Relaxed crystal structures

Ba2HIO6 (Cm), relaxed in r2SCAN:
{"group": "Cm", "cell": {"a": 7.99, "b": 8.79, "c": 5.62, "beta": 131.54}, "sites": [["Ba", "4b", 0, 0.2372, 0], ["H", "2a", 0.2182, 0, 0.6107], ["I", "2a", 0.4989, 0, 0.4946], ["O", "2a", 0.2037, 0, 0.4246], ["O", "2a", 0.2892, 0, 0.0482], ["O", "2a", 0.6566, 0, 0.9266], ["O", "2a", 0.7478, 0, 0.5407], ["O", "4b", 0.4804, 0.2125, 0.487]]}

Ba2AlSbO6 (Fm-3m), relaxed in r2SCAN:
{"group": "Fm-3m", "cell": {"a": 7.971}, "sites": [["Ba", "8c", 0.25, 0.25, 0.25], ["Al", "4b", 0.5, 0.5, 0.5], ["Sb", "4a", 0, 0, 0], ["O", "24e", 0.2523, 0, 0]]}

Ba2AlSbO6 (R-3m), relaxed in r2SCAN:
{"group": "R-3m", "cell": {"a": 5.73, "c": 28.317}, "sites": [["Ba", "6c", 0, 0, 0.1271], ["Ba", "6c", 0, 0, 0.2837], ["Al", "6c", 0, 0, 0.4056], ["Sb", "3a", 0, 0, 0], ["Sb", "3b", 0, 0, 0.5], ["O", "18h", 0.1507, 0.8493, 0.4546], ["O", "18h", 0.8331, 0.1669, 0.3734]]}

BaLuInO4 (Pnma), relaxed in r2SCAN:
{"group": "Pnma", "cell": {"a": 10.203, "b": 3.355, "c": 11.86}, "sites": [["Ba", "4c", 0.7542, 0.25, 0.6505], ["In", "4c", 0.4224, 0.25, 0.1065], ["Lu", "4c", 0.4261, 0.25, 0.6096], ["O", "4c", 0.2115, 0.25, 0.1536], ["O", "4c", 0.1149, 0.25, 0.4842], ["O", "4c", 0.5204, 0.25, 0.7832], ["O", "4c", 0.4308, 0.25, 0.4254]]}

Ba2LuIn3O8 (Pmc21), relaxed in r2SCAN:
{"group": "Pmc2_1", "cell": {"a": 3.343, "b": 11.807, "c": 10.187}, "sites": [["Ba", "2a", 0, 0.3973, 0.7545], ["Ba", "2b", 0.5, 0.0965, 0.2468], ["In", "2a", 0, 0.856, 0.4243], ["In", "2b", 0.5, 0.643, 0.5804], ["Lu", "2a", 0, 0.3598, 0.4261], ["In", "2b", 0.5, 0.1395, 0.5711], ["O", "2a", 0, 0.9015, 0.2088], ["O", "2b", 0.5, 0.5948, 0.7902], ["O", "2a", 0, 0.2347, 0.1177], ["O", "2b", 0.5, 0.2651, 0.8886], ["O", "2a", 0, 0.5321, 0.5221], ["O", "2b", 0.5, 0.9663, 0.4814], ["O", "2a", 0, 0.1733, 0.4296], ["O", "2b", 0.5, 0.323, 0.5706]]}
